Relaxed structures from a DFT study of the gas-phase abstraction Zn(CH3)2 + H → Zn(CH2)(CH3) + H2

They can include metastable forms and fragments. Learned potentials proposed many of the starting structures.

The reactants' complex (2 C, 7 H and 1 Zn atoms, doublet), relaxed in ωB97X-D3(BJ):
10
pbc="F F F"
Zn 0 -1.102 0.532
C 1.034 0.393 1.251
H 1.587 0.11 2.163
H 1.771 0.756 0.515
H 0.379 1.243 1.509
C -0.974 0.216 -1.463
H -0.558 -0.452 -2.222
H -0.492 1.178 -1.277
H -2.016 0.074 -1.165
H -0.731 -2.417 0.157
